Relaxed structures: F-43m AlAs(100) on P4/nmm BiOI(001)

10 cells of AlAs(100) on 10 of BiOI(001), with [02-1] along [130]; the film is strained by −0.3% and −0.3% in the plane and +0.3% along its normal. The learned potential PET-MAD placed the film on the substrate, for up to three pairs of terminations. DFT then relaxed up to 6 Å on each side of the interface, with the rest of the substrate held and the rest of the film rigid, and the same atoms of each slab alone.

The interface (70 Al, 70 As, 40 Bi, 40 I and 40 O atoms), relaxed in r2SCAN+rVV10:
260
Lattice="3.9947 11.9842 0 -11.9842 3.9947 0 0 0 50.4" pbc="T T F"
I -9.988 3.998 7.186
I -5.993 3.998 7.186
I -1.999 3.998 7.186
I -9.988 7.993 7.186
I -5.993 7.993 7.186
I -1.999 7.993 7.186
I 1.996 7.993 7.186
I -5.993 11.988 7.186
I -1.999 11.988 7.186
I 1.996 11.988 7.186
Bi -3.998 1.995 9.044
Bi -0.003 1.995 9.044
Bi -7.993 5.989 9.044
Bi -3.998 5.989 9.044
Bi -0.003 5.989 9.044
Bi -7.993 9.984 9.044
Bi -3.998 9.984 9.044
Bi -0.003 9.984 9.044
Bi -7.993 13.979 9.044
Bi -3.998 13.979 9.044
O 0 0 10.261
O -1.998 1.996 10.261
O -7.99 3.994 10.261
O -3.995 3.994 10.261
O 0 3.994 10.261
O -9.987 5.99 10.261
O -5.992 5.991 10.261
O -1.998 5.99 10.261
O 1.997 5.99 10.261
O -7.99 7.989 10.261
O -3.995 7.989 10.261
O 0 7.989 10.261
O -5.992 9.985 10.261
O -1.998 9.985 10.261
O 1.997 9.985 10.261
O -7.99 11.984 10.261
O -3.995 11.984 10.261
O 0 11.984 10.261
O -5.992 13.98 10.261
O -1.998 13.98 10.261
Bi -9.987 3.995 11.481
Bi -5.992 3.995 11.481
Bi -1.997 3.995 11.481
Bi -9.987 7.989 11.481
Bi -5.992 7.989 11.481
Bi -1.997 7.99 11.481
Bi 1.997 7.989 11.481
Bi -5.992 11.984 11.481
Bi -1.997 11.984 11.481
Bi 1.997 11.984 11.481
I -3.995 1.997 13.324
I 0 1.997 13.324
I -7.989 5.992 13.324
I -3.995 5.992 13.324
I 0 5.992 13.324
I -7.989 9.987 13.324
I -3.995 9.987 13.324
I 0 9.987 13.324
I -7.989 13.982 13.324
I -3.995 13.982 13.324
I -9.987 3.995 16.426
I -5.992 3.995 16.426
I -1.997 3.995 16.426
I -9.987 7.989 16.426
I -5.992 7.989 16.426
I -1.997 7.99 16.426
I 1.997 7.989 16.426
I -5.992 11.984 16.426
I -1.997 11.984 16.426
I 1.997 11.984 16.426
Bi -3.995 1.997 18.269
Bi 0 1.997 18.269
Bi -7.989 5.992 18.269
Bi -3.995 5.992 18.269
Bi 0 5.992 18.269
Bi -7.989 9.987 18.269
Bi -3.995 9.987 18.269
Bi 0 9.987 18.269
Bi -7.989 13.982 18.269
Bi -3.995 13.982 18.269
O 0 0.008 19.482
O -1.996 2.002 19.492
O -7.997 4 19.471
O -3.979 3.996 19.487
O -0.01 3.997 19.503
O -9.989 6.005 19.484
O -5.981 6.004 19.483
O -1.998 5.991 19.517
O 1.986 5.981 19.483
O -7.989 7.989 19.494
O -3.985 7.988 19.503
O -0.013 7.989 19.487
O -5.991 9.974 19.484
O -1.999 9.982 19.492
O 2 9.994 19.475
O -7.979 11.979 19.47
O -3.995 11.977 19.481
O 0.001 11.984 19.486
O -5.993 13.982 19.482
O -2 13.976 19.474
Bi -9.998 3.989 20.703
Bi -6.015 3.987 20.709
Bi -2.009 3.959 20.685
Bi -9.976 7.976 20.698
Bi -6.002 8.004 20.699
Bi -1.984 8.024 20.683
Bi 2.023 7.998 20.709
Bi -5.979 11.99 20.705
Bi -1.99 12.001 20.717
Bi 1.99 11.968 20.717
I -4.032 1.985 22.519
I -7.964 5.987 22.515
I -8.017 9.991 22.512
I 0.034 9.998 22.519
I -7.983 13.949 22.508
I -3.997 14.016 22.504
I 0 1.999 22.594
I -4.023 5.924 22.618
I 0.032 6.065 22.61
I -3.993 9.985 22.593
Al -4.716 5.676 25.623
Al 0.695 6.37 25.626
As -6.125 3.862 25.984
As 2.099 8.189 25.982
As -2.641 1.805 26.07
As -0.636 4.539 26.131
Al -10.427 4.868 26.083
As -9.052 6.699 26.079
As -3.393 7.512 26.128
As -6.958 9.35 26.082
As -1.385 10.252 26.066
Al -5.582 11.18 26.084
As -4.238 13.032 26.095
As -7.78 15.001 26.093
Al -0.016 12.02 26.652
Al -4.355 2.91 27.508
Al -7.559 5.261 27.514
Al 0.326 9.144 27.504
Al -8.45 10.787 27.515
Al -1.186 0.482 27.585
Al 1.174 3.654 27.6
Al -2.015 6.027 27.593
Al -5.199 8.399 27.6
Al -2.84 11.573 27.584
Al -6.009 14.017 27.572
As 1.545 10.808 28.948
As -1.578 13.23 28.95
As 0.013 2.031 29.048
As -8.78 3.651 28.971
As -3.218 4.446 29.033
As -6.403 6.812 29.023
As -0.809 7.609 29.03
As -9.609 9.238 29.023
As -4.039 10.023 29.047
As -7.232 12.399 28.971
Al -7.204 2.437 30.408
Al -1.617 3.235 30.429
Al -10.373 4.818 30.434
Al -4.811 5.631 30.44
Al 0.784 6.425 30.44
Al -8.006 8.025 30.421
Al -2.41 8.82 30.428
Al 3.177 9.618 30.408
Al -5.638 11.231 30.434
Al -0.016 12.019 30.424
As -2.812 1.634 31.846
As -6.008 4.03 31.846
As -0.416 4.829 31.846
As -9.204 6.427 31.846
As -3.611 7.226 31.846
As 1.981 8.025 31.846
As -6.807 9.623 31.846
As -1.215 10.422 31.846
As -4.41 12.819 31.846
As -7.606 15.216 31.846
Al -1.214 0.435 33.267
Al -4.41 2.832 33.267
Al 1.182 3.631 33.267
Al -7.606 5.229 33.267
Al -2.014 6.028 33.267
Al -5.209 8.425 33.267
Al 0.383 9.224 33.267
Al -8.405 10.822 33.267
Al -2.812 11.62 33.267
Al -6.008 14.017 33.267
As -0.016 2.033 34.689
As -8.805 3.631 34.689
As -3.212 4.43 34.689
As -6.408 6.827 34.689
As -0.815 7.626 34.689
As -9.604 9.224 34.689
As -4.011 10.023 34.689
As 1.582 10.822 34.689
As -7.207 12.419 34.689
As -1.614 13.218 34.689
Al -7.207 2.433 36.11
Al -1.614 3.232 36.11
Al -10.402 4.829 36.11
Al -4.81 5.628 36.11
Al 0.783 6.427 36.11
Al -8.006 8.025 36.11
Al -2.413 8.824 36.11
Al 3.18 9.623 36.11
Al -5.609 11.221 36.11
Al -0.016 12.02 36.11
As -2.812 1.634 37.531
As -6.008 4.03 37.531
As -0.416 4.829 37.531
As -9.204 6.427 37.531
As -3.611 7.226 37.531
As 1.981 8.025 37.531
As -6.807 9.623 37.531
As -1.215 10.422 37.531
As -4.41 12.819 37.531
As -7.606 15.216 37.531
Al -1.214 0.435 38.952
Al -4.41 2.832 38.952
Al 1.182 3.631 38.952
Al -7.606 5.229 38.952
Al -2.014 6.028 38.952
Al -5.209 8.425 38.952
Al 0.383 9.224 38.952
Al -8.405 10.822 38.952
Al -2.812 11.62 38.952
Al -6.008 14.017 38.952
As -0.025 2.021 40.366
As -8.798 3.645 40.368
As -3.206 4.444 40.368
As -6.416 6.814 40.366
As -0.824 7.613 40.366
As -9.597 9.238 40.368
As -4.005 10.037 40.368
As 1.588 10.835 40.368
As -7.215 12.407 40.366
As -1.623 13.206 40.366
Al -7.209 2.43 41.818
Al -1.616 3.229 41.818
Al -10.406 4.83 41.823
Al -4.814 5.629 41.823
Al 0.779 6.428 41.823
Al -8.008 8.023 41.818
Al -2.415 8.822 41.818
Al 3.178 9.621 41.818
Al -5.613 11.222 41.823
Al -0.02 12.021 41.823
Al -1.227 0.429 43.136
Al -7.619 5.223 43.136
Al -2.026 6.022 43.136
Al -8.418 10.816 43.136
Al -2.825 11.615 43.136
As -3.048 1.811 43.297
As -5.785 3.857 43.295
As -0.192 4.656 43.295
As -9.44 6.605 43.297
As -3.847 7.404 43.297
As 1.745 8.203 43.297
As -6.583 9.449 43.295
As -0.991 10.248 43.295
As -4.646 12.996 43.297
As -7.382 15.042 43.295

The strained slab of F-43m AlAs(100) alone (70 Al and 70 As atoms), relaxed in r2SCAN+rVV10:
140
Lattice="3.9947 11.9842 0 -11.9842 3.9947 0 0 0 30.24" pbc="T T F"
As -2.645 1.863 6.493
As -6.187 3.798 6.496
As -0.594 4.597 6.494
As -9.037 6.657 6.494
As -3.443 7.456 6.494
As 2.148 8.255 6.493
As -6.987 9.391 6.496
As -1.393 10.19 6.494
As -4.243 13.049 6.494
As -7.785 14.984 6.495
Al -10.409 4.829 6.576
Al -4.816 5.627 6.57
Al 0.776 6.426 6.569
Al -5.616 11.22 6.577
Al -0.023 12.019 6.576
Al -1.219 0.436 7.992
Al -4.414 2.832 7.992
Al 1.178 3.631 7.993
Al -7.611 5.23 7.992
Al -2.018 6.027 7.993
Al -5.214 8.424 7.993
Al 0.378 9.223 7.992
Al -8.411 10.822 7.993
Al -2.817 11.621 7.992
Al -6.013 14.017 7.993
As -0.011 2.026 9.441
As -8.816 3.637 9.441
As -3.224 4.436 9.441
As -6.403 6.82 9.442
As -0.811 7.619 9.441
As -9.616 9.23 9.442
As -4.023 10.028 9.441
As 1.569 10.827 9.44
As -7.202 12.412 9.441
As -1.609 13.212 9.441
Al -7.211 2.431 10.853
Al -1.618 3.23 10.853
Al -10.406 4.828 10.866
Al -4.814 5.627 10.866
Al 0.778 6.426 10.866
Al -8.01 8.024 10.854
Al -2.417 8.823 10.853
Al 3.175 9.622 10.853
Al -5.613 11.22 10.866
Al -0.02 12.019 10.866
As -2.816 1.631 12.278
As -6.011 4.028 12.278
As -0.419 4.827 12.278
As -9.207 6.425 12.278
As -3.615 7.224 12.278
As 1.978 8.023 12.278
As -6.81 9.621 12.278
As -1.218 10.42 12.278
As -4.414 12.817 12.278
As -7.609 15.213 12.278
Al -1.218 0.433 13.699
Al -4.413 2.83 13.699
Al 1.179 3.629 13.699
Al -7.609 5.227 13.699
Al -2.017 6.026 13.699
Al -5.213 8.422 13.699
Al 0.38 9.221 13.699
Al -8.408 10.819 13.699
Al -2.816 11.618 13.699
Al -6.011 14.015 13.699
As -0.019 2.031 15.12
As -8.808 3.629 15.12
As -3.215 4.428 15.12
As -6.411 6.825 15.12
As -0.818 7.624 15.12
As -9.607 9.221 15.12
As -4.014 10.02 15.12
As 1.579 10.819 15.12
As -7.21 12.417 15.12
As -1.617 13.216 15.12
Al -7.21 2.43 16.542
Al -1.617 3.229 16.542
Al -10.406 4.827 16.542
Al -4.813 5.626 16.542
Al 0.78 6.425 16.542
Al -8.009 8.023 16.542
Al -2.416 8.822 16.542
Al 3.176 9.621 16.542
Al -5.612 11.219 16.542
Al -0.019 12.018 16.542
As -2.816 1.631 17.963
As -6.011 4.028 17.963
As -0.419 4.827 17.963
As -9.207 6.425 17.963
As -3.615 7.224 17.963
As 1.978 8.023 17.963
As -6.81 9.621 17.963
As -1.218 10.42 17.963
As -4.414 12.817 17.963
As -7.609 15.213 17.963
Al -1.218 0.433 19.384
Al -4.413 2.83 19.384
Al 1.179 3.629 19.384
Al -7.609 5.227 19.384
Al -2.017 6.026 19.384
Al -5.213 8.422 19.384
Al 0.38 9.221 19.384
Al -8.408 10.819 19.384
Al -2.816 11.618 19.384
Al -6.011 14.015 19.384
As -0.028 2.018 20.797
As -8.801 3.643 20.8
As -3.209 4.442 20.8
As -6.42 6.812 20.797
As -0.827 7.611 20.797
As -9.6 9.235 20.8
As -4.008 10.034 20.8
As 1.585 10.833 20.8
As -7.218 12.405 20.797
As -1.626 13.204 20.797
Al -7.212 2.428 22.25
Al -1.619 3.227 22.25
Al -8.011 8.021 22.25
Al -2.418 8.819 22.25
Al 3.174 9.619 22.25
Al -10.41 4.828 22.255
Al -4.817 5.627 22.255
Al 0.776 6.426 22.255
Al -5.616 11.22 22.255
Al -0.023 12.019 22.255
Al -1.23 0.427 23.568
Al -7.622 5.221 23.568
Al -2.029 6.02 23.568
Al -8.421 10.814 23.568
Al -2.828 11.613 23.568
As -3.052 1.809 23.729
As -5.788 3.855 23.726
As -0.195 4.654 23.726
As -9.443 6.603 23.729
As -3.85 7.401 23.729
As 1.742 8.2 23.729
As -6.587 9.447 23.726
As -0.994 10.246 23.726
As -4.65 12.994 23.729
As -7.386 15.04 23.726

The interface (70 Al, 70 As, 40 Bi, 40 I and 40 O atoms), relaxed in r2SCAN+rVV10:
260
Lattice="3.9947 11.9842 0 -11.9842 3.9947 0 0 0 53.76" pbc="T T F"
I -9.988 3.998 7.32
I -5.993 3.998 7.32
I -1.999 3.998 7.32
I -9.988 7.993 7.32
I -5.993 7.993 7.32
I -1.999 7.993 7.32
I 1.996 7.993 7.32
I -5.993 11.988 7.32
I -1.999 11.988 7.32
I 1.996 11.988 7.32
Bi -3.998 1.995 9.178
Bi -0.003 1.995 9.178
Bi -7.993 5.989 9.178
Bi -3.998 5.989 9.178
Bi -0.003 5.989 9.178
Bi -7.993 9.984 9.178
Bi -3.998 9.984 9.178
Bi -0.003 9.984 9.178
Bi -7.993 13.979 9.178
Bi -3.998 13.979 9.178
O 0 0 10.396
O -1.998 1.996 10.395
O -7.99 3.994 10.396
O -3.995 3.994 10.396
O 0 3.994 10.396
O -9.987 5.99 10.395
O -5.992 5.991 10.395
O -1.998 5.99 10.395
O 1.997 5.99 10.395
O -7.99 7.989 10.396
O -3.995 7.989 10.396
O 0 7.989 10.396
O -5.992 9.985 10.395
O -1.998 9.985 10.395
O 1.997 9.985 10.395
O -7.99 11.984 10.396
O -3.995 11.984 10.396
O 0 11.984 10.396
O -5.992 13.98 10.395
O -1.998 13.98 10.395
Bi -9.987 3.995 11.616
Bi -5.992 3.995 11.616
Bi -1.997 3.995 11.616
Bi -9.987 7.989 11.616
Bi -5.992 7.989 11.616
Bi -1.997 7.99 11.616
Bi 1.997 7.989 11.616
Bi -5.992 11.984 11.616
Bi -1.997 11.984 11.616
Bi 1.997 11.984 11.616
I -3.995 1.997 13.458
I 0 1.997 13.458
I -7.989 5.992 13.458
I -3.995 5.992 13.458
I 0 5.992 13.458
I -7.989 9.987 13.458
I -3.995 9.987 13.458
I 0 9.987 13.458
I -7.989 13.982 13.458
I -3.995 13.982 13.458
I -9.987 3.995 16.56
I -5.992 3.995 16.56
I -1.997 3.995 16.56
I -9.987 7.989 16.56
I -5.992 7.989 16.56
I -1.997 7.99 16.56
I 1.997 7.989 16.56
I -5.992 11.984 16.56
I -1.997 11.984 16.56
I 1.997 11.984 16.56
Bi -3.995 1.997 18.403
Bi 0 1.997 18.403
Bi -7.989 5.992 18.403
Bi -3.995 5.992 18.403
Bi 0 5.992 18.403
Bi -7.989 9.987 18.403
Bi -3.995 9.987 18.403
Bi 0 9.987 18.403
Bi -7.989 13.982 18.403
Bi -3.995 13.982 18.403
O -0.002 0.004 19.627
O -5.987 2 19.623
O -1.998 1.999 19.631
O -7.988 3.997 19.626
O -3.993 3.994 19.63
O -0.004 3.992 19.627
O -9.99 5.991 19.623
O -5.99 5.986 19.619
O -1.996 5.99 19.628
O 1.993 5.991 19.62
O -7.995 7.985 19.618
O -3.992 7.984 19.619
O -0.002 7.989 19.62
O -5.992 9.982 19.608
O -1.993 9.982 19.622
O 1.994 9.992 19.624
O -7.993 11.987 19.61
O -3.989 11.986 19.61
O 0.003 11.987 19.624
O -5.991 13.989 19.612
Bi -9.988 3.999 20.838
Bi -5.989 3.994 20.842
Bi -1.996 3.995 20.847
Bi -9.991 7.987 20.841
Bi -5.992 7.984 20.831
Bi -1.993 7.988 20.839
Bi 1.992 7.988 20.835
Bi -5.99 11.987 20.827
Bi -1.992 11.988 20.839
Bi 1.995 11.988 20.841
I -7.977 10.003 22.642
I -4.02 9.985 22.644
I -4.002 1.995 22.716
I -0.003 1.995 22.723
I -7.995 6.003 22.703
I -4 5.999 22.712
I 0.015 5.996 22.711
I -0.005 9.985 22.713
I -7.969 13.966 22.666
I -3.996 13.957 22.674
As -2.116 4.402 25.943
As -7.618 3.741 25.986
As -8.673 9 26.021
As -2.74 10.204 26.01
As 2.673 10.851 25.977
Al -0.921 3.554 27.733
Al -3.277 5.302 27.728
Al -6.516 2.761 27.764
Al -8.857 4.534 27.765
Al -7.337 8.331 27.779
Al -1.705 9.156 27.788
Al -9.681 10.1 27.782
Al -4.048 10.917 27.772
Al 1.505 11.718 27.773
Al -8.13 13.964 27.751
As -1.696 1.65 29.087
As -4.885 4.034 29.088
As 0.667 4.844 29.099
As -8.089 6.427 29.12
As -2.517 7.227 29.073
As -5.697 9.633 29.071
As -0.085 10.423 29.118
As -8.874 12.026 29.078
As -3.308 12.84 29.101
As -6.49 15.224 29.081
Al -0.085 0.465 30.525
Al -3.305 2.824 30.534
Al -6.472 5.244 30.539
Al -0.907 6.06 30.536
Al -9.713 7.623 30.531
Al -4.119 8.41 30.523
Al 1.5 9.204 30.541
Al -7.271 10.85 30.529
Al -1.688 11.649 30.533
Al -4.916 14.014 30.54
As -7.692 3.638 31.949
As -2.103 4.439 31.948
As -8.49 9.236 31.938
As -2.904 10.027 31.936
As 2.703 10.832 31.942
As -10.889 6.037 31.965
As -5.295 6.834 31.966
As 0.296 7.632 31.965
As -6.094 12.428 31.968
As -0.5 13.228 31.965
Al -6.094 2.441 33.373
Al -0.502 3.24 33.373
Al -9.29 4.838 33.373
Al -3.697 5.637 33.373
Al 1.895 6.436 33.373
Al -6.893 8.034 33.373
Al -1.301 8.832 33.373
Al -4.496 11.229 33.373
Al 1.096 12.028 33.373
Al -7.692 13.626 33.373
As -1.7 1.642 34.794
As -4.896 4.039 34.794
As 0.697 4.838 34.794
As -8.091 6.436 34.794
As -2.499 7.234 34.794
As -5.695 9.631 34.794
As -0.102 10.43 34.794
As -8.89 12.028 34.794
As -3.298 12.827 34.794
As -6.494 15.224 34.794
Al -0.102 0.443 36.215
Al -3.298 2.84 36.215
Al -6.494 5.237 36.215
Al -0.901 6.036 36.215
Al -9.689 7.634 36.215
Al -4.097 8.433 36.215
Al 1.496 9.232 36.215
Al -7.293 10.83 36.215
Al -1.7 11.629 36.215
Al -4.896 14.026 36.215
As -7.692 3.639 37.636
As -2.099 4.438 37.636
As -10.888 6.036 37.636
As -5.295 6.835 37.636
As 0.297 7.634 37.636
As -8.491 9.232 37.636
As -2.898 10.031 37.636
As 2.694 10.83 37.636
As -6.094 12.428 37.636
As -0.502 13.227 37.636
Al -6.094 2.441 39.057
Al -0.502 3.24 39.057
Al -9.29 4.838 39.057
Al -3.697 5.637 39.057
Al 1.895 6.436 39.057
Al -6.893 8.034 39.057
Al -1.301 8.832 39.057
Al -4.496 11.229 39.057
Al 1.096 12.028 39.057
Al -7.692 13.626 39.057
As -1.7 1.642 40.479
As -4.896 4.039 40.479
As 0.697 4.838 40.479
As -8.091 6.436 40.479
As -2.499 7.234 40.479
As -5.695 9.631 40.479
As -0.102 10.43 40.479
As -8.89 12.028 40.479
As -3.298 12.827 40.479
As -6.494 15.224 40.479
Al -0.119 0.458 41.897
Al -3.279 2.828 41.889
Al -6.511 5.252 41.897
Al -0.918 6.051 41.897
Al -9.67 7.622 41.889
Al -4.078 8.421 41.889
Al 1.515 9.22 41.889
Al -7.309 10.844 41.897
Al -1.717 11.643 41.897
Al -4.877 14.013 41.889
As -7.692 3.634 43.323
As -2.099 4.433 43.323
As -10.882 6.041 43.325
As -5.29 6.84 43.325
As 0.303 7.639 43.325
As -8.491 9.226 43.323
As -2.898 10.025 43.323
As 2.694 10.824 43.323
As -6.088 12.433 43.325
As -0.496 13.232 43.325
Al -5.776 2.859 44.648
Al -0.184 3.658 44.648
Al -9.597 4.424 44.644
Al -4.004 5.223 44.644
Al 1.589 6.022 44.644
Al -6.575 8.452 44.648
Al -0.982 9.251 44.648
Al -4.803 10.815 44.644
Al 0.79 11.614 44.644
Al -7.374 14.044 44.648
As -4.941 4.081 46.441
As 0.652 4.88 46.441
As -5.74 9.674 46.441
As -0.147 10.473 46.441
As -6.539 15.266 46.441

The strained slab of F-43m AlAs(100) alone (70 Al and 70 As atoms), relaxed in r2SCAN+rVV10:
140
Lattice="3.9947 11.9842 0 -11.9842 3.9947 0 0 0 33.6" pbc="T T F"
As -7.695 3.638 6.571
As -2.103 4.435 6.571
As -8.504 9.217 6.569
As -2.902 10.031 6.571
As 2.687 10.822 6.572
Al -6.521 2.758 8.348
Al -0.929 3.557 8.348
Al -8.867 4.519 8.348
Al -3.275 5.317 8.348
Al -7.322 8.349 8.347
Al -1.729 9.15 8.348
Al -9.668 10.109 8.348
Al -4.075 10.91 8.348
Al 1.518 11.708 8.349
Al -8.12 13.943 8.349
As -1.701 1.64 9.68
As -4.898 4.037 9.68
As 0.694 4.836 9.68
As -8.092 6.433 9.681
As -2.501 7.233 9.68
As -5.698 9.629 9.678
As -0.105 10.428 9.68
As -8.892 12.025 9.68
As -3.3 12.826 9.68
As -6.496 15.223 9.679
Al -0.09 0.46 11.121
Al -3.313 2.82 11.12
Al -6.481 5.253 11.121
Al -0.89 6.053 11.121
Al -9.705 7.614 11.12
Al -4.113 8.413 11.12
Al 1.48 9.211 11.12
Al -7.28 10.846 11.121
Al -1.688 11.646 11.121
Al -4.912 14.005 11.12
As -7.692 3.636 12.529
As -2.1 4.435 12.529
As -8.491 9.229 12.529
As -2.899 10.028 12.529
As 2.694 10.827 12.529
As -10.888 6.033 12.552
As -5.295 6.832 12.552
As 0.297 7.631 12.552
As -6.094 12.425 12.553
As -0.502 13.224 12.553
Al -6.094 2.438 13.958
Al -0.502 3.237 13.958
Al -9.29 4.835 13.958
Al -3.697 5.633 13.958
Al 1.895 6.432 13.958
Al -6.893 8.03 13.958
Al -1.301 8.829 13.958
Al -4.496 11.226 13.958
Al 1.096 12.025 13.958
Al -7.692 13.623 13.958
As -1.7 1.639 15.379
As -4.896 4.035 15.379
As 0.697 4.835 15.379
As -8.091 6.432 15.379
As -2.499 7.231 15.379
As -5.695 9.628 15.379
As -0.102 10.427 15.379
As -8.89 12.025 15.379
As -3.298 12.824 15.379
As -6.494 15.221 15.379
Al -0.102 0.44 16.8
Al -3.298 2.837 16.8
Al -6.494 5.234 16.8
Al -0.901 6.033 16.8
Al -9.689 7.631 16.8
Al -4.097 8.43 16.8
Al 1.496 9.229 16.8
Al -7.293 10.827 16.8
Al -1.7 11.626 16.8
Al -4.896 14.022 16.8
As -7.692 3.636 18.221
As -2.099 4.435 18.221
As -10.888 6.033 18.221
As -5.295 6.832 18.221
As 0.297 7.631 18.221
As -8.491 9.229 18.221
As -2.898 10.028 18.221
As 2.694 10.827 18.221
As -6.094 12.425 18.221
As -0.502 13.223 18.221
Al -6.094 2.438 19.642
Al -0.502 3.237 19.642
Al -9.29 4.835 19.642
Al -3.697 5.633 19.642
Al 1.895 6.432 19.642
Al -6.893 8.03 19.642
Al -1.301 8.829 19.642
Al -4.496 11.226 19.642
Al 1.096 12.025 19.642
Al -7.692 13.623 19.642
As -1.7 1.639 21.064
As -4.896 4.035 21.064
As 0.697 4.835 21.064
As -8.091 6.432 21.064
As -2.499 7.231 21.064
As -5.695 9.628 21.064
As -0.102 10.427 21.064
As -8.89 12.025 21.064
As -3.298 12.824 21.064
As -6.494 15.221 21.064
Al -0.119 0.455 22.482
Al -3.279 2.825 22.474
Al -6.511 5.248 22.482
Al -0.918 6.048 22.482
Al -9.67 7.618 22.474
Al -4.078 8.417 22.474
Al 1.515 9.216 22.474
Al -7.309 10.841 22.482
Al -1.717 11.64 22.482
Al -4.877 14.01 22.474
As -7.692 3.63 23.909
As -2.099 4.429 23.909
As -10.882 6.038 23.91
As -5.29 6.837 23.91
As 0.303 7.636 23.91
As -8.491 9.223 23.909
As -2.898 10.022 23.909
As 2.694 10.821 23.909
As -6.088 12.43 23.91
As -0.496 13.229 23.91
Al -5.776 2.856 25.233
Al -0.184 3.655 25.233
Al -9.597 4.421 25.229
Al -4.004 5.22 25.229
Al 1.589 6.019 25.229
Al -6.575 8.448 25.233
Al -0.982 9.247 25.233
Al -4.803 10.812 25.229
Al 0.79 11.611 25.229
Al -7.374 14.041 25.233
As -4.941 4.078 27.026
As 0.652 4.877 27.026
As -5.74 9.67 27.026
As -0.147 10.469 27.026
As -6.539 15.263 27.026
